Relaxed surfaces of SiSe (P21/c)

Miller indices refer to the conventional cell with roughly a = 7.4 Å, b = 4.0 Å, c = 7.0 Å, beta = 106.0°. A slab's termination, or an adsorbate's site, needn't be the most stable one. Unless it was free, the lattice is the bulk crystal's, which may come from another functional.

A (100) slab (8 Se and 8 Si atoms), relaxed in r2SCAN+rVV10:
16
Lattice="3.9521 0 0 0 6.9792 0 0 0 25.2166" pbc="T T F"
Se 2.583 1.672 6.954
Se 3.345 5.161 6.954
Si 2.966 3.416 8.407
Si 2.962 6.906 8.407
Si 0.99 3.418 9.693
Si 0.987 6.908 9.693
Se 1.353 1.673 11.152
Se 0.623 5.162 11.152
Se 3.329 3.285 14.064
Se 2.599 6.774 14.064
Si 2.966 1.54 15.523
Si 2.963 5.029 15.523
Si 0.99 1.541 16.809
Si 0.986 5.031 16.809
Se 0.607 3.286 18.263
Se 1.369 6.776 18.263
